Relaxed structures from a DFT study of the etch step Cl2(g) → Cl (on 1 O) + Cl (on 1 Ti) (Cl2 breaking its Cl-Cl bond) on bare rutile TiO2(110)

They can include metastable forms and reference structures, such as a clean host or a free molecule. Learned potentials proposed many of the starting structures, and made any amorphous part.

A slab (Cl2H12O78Ti36), relaxed in r2SCAN+rVV10 with the first 54 atoms held:
128
Lattice="10.9719 0 0 3.3121 10.4601 0 0 0 25" pbc="T T F"
H 0.693 0.504 6
H 3.074 2.247 6
H 5.455 3.991 6
H 7.835 5.734 6
H 10.216 7.477 6
H 12.597 9.221 6
H 6.201 1.511 6.433
O 2.484 1.582 6.391
O 4.865 3.325 6.391
H 8.581 3.255 6.433
H 10.962 4.998 6.433
O 7.245 5.068 6.391
H 2.371 6.741 6.433
O 9.626 6.812 6.391
H 4.751 8.485 6.433
O 12.007 8.555 6.391
H 7.132 10.228 6.433
O 3.415 10.299 6.391
O 6.676 0.872 7.001
O 9.057 2.615 7.001
O 11.438 4.358 7.001
O 2.846 6.102 7.001
O 5.227 7.845 7.001
O 7.608 9.588 7.001
Ti 0 0 8.27
Ti 5.486 0 8.27
O 9.032 0.152 8.27
O 4.321 1.591 8.27
Ti 2.381 1.743 8.27
Ti 7.867 1.743 8.27
O 11.413 1.895 8.27
O 6.701 3.335 8.27
Ti 4.761 3.487 8.27
Ti 10.247 3.487 8.27
O 2.821 3.639 8.27
O 9.082 5.078 8.27
Ti 1.656 5.23 8.27
Ti 7.142 5.23 8.27
O 5.202 5.382 8.27
O 11.463 6.821 8.27
Ti 4.037 6.973 8.27
Ti 9.523 6.973 8.27
O 7.583 7.125 8.27
O 2.871 8.565 8.27
Ti 6.417 8.717 8.27
Ti 11.903 8.717 8.27
O 9.963 8.869 8.27
O 5.252 10.308 8.27
O 6.676 0.872 9.538
O 9.057 2.615 9.538
O 11.438 4.358 9.538
O 2.846 6.102 9.538
O 5.227 7.845 9.538
O 7.608 9.588 9.538
O 2.397 1.728 10.31
O 4.78 3.474 10.306
O 7.163 5.219 10.306
O 9.542 6.961 10.306
O 11.925 8.706 10.306
O 3.337 10.451 10.31
Ti 1.23 0.835 11.487
Ti 3.603 2.574 11.47
Ti 5.988 4.319 11.462
O 4.813 5.921 11.55
Ti 8.372 6.065 11.468
Ti 10.755 7.812 11.462
O 9.577 9.41 11.55
Ti 13.142 9.555 11.469
O 8.642 0.694 11.552
O 4.741 1.029 11.563
O 11.024 2.437 11.56
O 7.118 2.773 11.56
O 2.433 4.18 11.552
O 9.5 4.518 11.561
O 11.883 6.262 11.56
O 7.195 7.666 11.551
O 3.29 8.002 11.563
O 5.671 9.746 11.572
Ti 6.707 0.84 11.686
Ti 9.088 2.582 11.685
Ti 11.468 4.329 11.685
Ti 2.878 6.069 11.686
Ti 5.26 7.811 11.685
Ti 7.641 9.556 11.685
O 2.405 1.743 12.848
O 4.778 3.482 12.843
O 7.156 5.223 12.845
O 9.538 6.967 12.845
O 11.916 8.709 12.843
O 3.317 10.447 12.848
O 6.697 0.854 13.532
O 9.065 2.605 13.527
O 11.456 4.356 13.527
O 2.867 6.084 13.532
O 5.25 7.814 13.527
O 7.641 9.565 13.527
Ti 4.78 3.476 14.636
Ti 7.158 5.219 14.639
Ti 9.541 6.963 14.639
Ti 11.92 8.704 14.636
Ti 2.397 1.731 14.659
Ti 3.33 10.451 14.657
O 11.453 1.851 14.898
O 5.247 10.326 14.89
O 9.072 0.094 14.969
O 4.317 1.624 14.96
Ti 7.883 1.731 15.015
O 6.692 3.364 14.965
Ti 10.26 3.479 15.004
O 2.876 3.591 14.969
O 9.07 5.107 14.963
Ti 1.673 5.218 15.015
O 5.252 5.331 14.973
O 11.449 6.847 14.965
Ti 4.054 6.96 15.015
O 7.631 7.072 14.97
O 2.853 8.587 14.96
Ti 6.438 8.7 15.005
O 10.009 8.814 14.973
Ti 8.817 10.447 15.014
O 6.692 0.861 16.081
O 9.085 2.595 16.076
O 11.459 4.333 16.076
O 2.863 6.091 16.081
O 5.238 7.848 16.076
O 7.612 9.586 16.075
Cl 0.413 0.271 17.604
Cl 2.019 1.446 17.594

A slab (Cl2H12O78Ti36), relaxed in r2SCAN+rVV10 with the first 54 atoms held:
128
Lattice="10.9719 0 0 3.3121 10.4601 0 0 0 25" pbc="T T F"
H 0.693 0.504 6
H 3.074 2.247 6
H 5.455 3.991 6
H 7.835 5.734 6
H 10.216 7.477 6
H 12.597 9.221 6
H 6.201 1.511 6.433
O 2.484 1.582 6.391
O 4.865 3.325 6.391
H 8.581 3.255 6.433
H 10.962 4.998 6.433
O 7.245 5.068 6.391
H 2.371 6.741 6.433
O 9.626 6.812 6.391
H 4.751 8.485 6.433
O 12.007 8.555 6.391
H 7.132 10.228 6.433
O 3.415 10.299 6.391
O 6.676 0.872 7.001
O 9.057 2.615 7.001
O 11.438 4.358 7.001
O 2.846 6.102 7.001
O 5.227 7.845 7.001
O 7.608 9.588 7.001
Ti 0 0 8.27
Ti 5.486 0 8.27
O 9.032 0.152 8.27
O 4.321 1.591 8.27
Ti 2.381 1.743 8.27
Ti 7.867 1.743 8.27
O 11.413 1.895 8.27
O 6.701 3.335 8.27
Ti 4.761 3.487 8.27
Ti 10.247 3.487 8.27
O 2.821 3.639 8.27
O 9.082 5.078 8.27
Ti 1.656 5.23 8.27
Ti 7.142 5.23 8.27
O 5.202 5.382 8.27
O 11.463 6.821 8.27
Ti 4.037 6.973 8.27
Ti 9.523 6.973 8.27
O 7.583 7.125 8.27
O 2.871 8.565 8.27
Ti 6.417 8.717 8.27
Ti 11.903 8.717 8.27
O 9.963 8.869 8.27
O 5.252 10.308 8.27
O 6.676 0.872 9.538
O 9.057 2.615 9.538
O 11.438 4.358 9.538
O 2.846 6.102 9.538
O 5.227 7.845 9.538
O 7.608 9.588 9.538
O 2.39 1.735 10.308
O 4.778 3.483 10.305
O 7.157 5.226 10.308
O 9.536 6.968 10.305
O 11.924 8.716 10.308
O 3.328 10.454 10.313
Ti 1.215 0.841 11.484
O 4.737 1.033 11.549
Ti 3.6 2.584 11.459
Ti 5.985 4.328 11.468
Ti 8.366 6.075 11.468
O 11.88 6.263 11.549
Ti 10.751 7.82 11.458
Ti 13.133 9.566 11.484
O 8.641 0.697 11.568
O 11.021 2.44 11.568
O 7.114 2.778 11.55
O 2.43 4.182 11.56
O 9.498 4.524 11.55
O 4.81 5.928 11.561
O 7.191 7.671 11.56
O 3.288 8.006 11.558
O 9.573 9.413 11.56
O 5.67 9.75 11.558
Ti 6.698 0.847 11.682
Ti 9.079 2.594 11.685
Ti 11.462 4.339 11.682
Ti 2.872 6.079 11.686
Ti 5.25 7.822 11.688
Ti 7.63 9.565 11.686
O 2.414 1.728 12.839
O 4.778 3.479 12.845
O 7.156 5.225 12.847
O 9.539 6.964 12.845
O 11.921 8.69 12.839
O 3.334 10.443 12.862
O 6.671 0.881 13.526
O 9.046 2.641 13.522
O 11.441 4.373 13.526
O 2.853 6.104 13.532
O 5.233 7.848 13.532
O 7.615 9.59 13.532
Ti 2.394 1.738 14.633
Ti 4.77 3.484 14.638
Ti 7.144 5.24 14.641
Ti 9.535 6.972 14.639
Ti 11.916 8.711 14.633
Ti 10.963 0.025 14.683
O 9.033 0.111 14.865
O 11.462 1.889 14.866
O 4.309 1.633 14.97
Ti 7.859 1.747 14.999
O 6.687 3.379 14.981
Ti 10.255 3.501 14.999
O 2.863 3.598 14.955
O 9.055 5.113 14.982
Ti 1.667 5.229 15.015
O 5.238 5.341 14.958
O 11.436 6.853 14.97
Ti 4.04 6.978 15.015
O 7.622 7.087 14.958
O 2.843 8.614 14.988
Ti 6.42 8.722 15.016
O 10.001 8.824 14.956
O 5.224 10.358 14.987
Ti 8.805 10.455 15.014
O 6.696 0.863 16.074
O 9.116 2.544 16.074
O 11.45 4.344 16.074
O 2.856 6.1 16.079
O 5.246 7.83 16.077
O 7.617 9.586 16.08
Cl 10.539 0.594 17.486
Cl 3.937 9.632 18.423
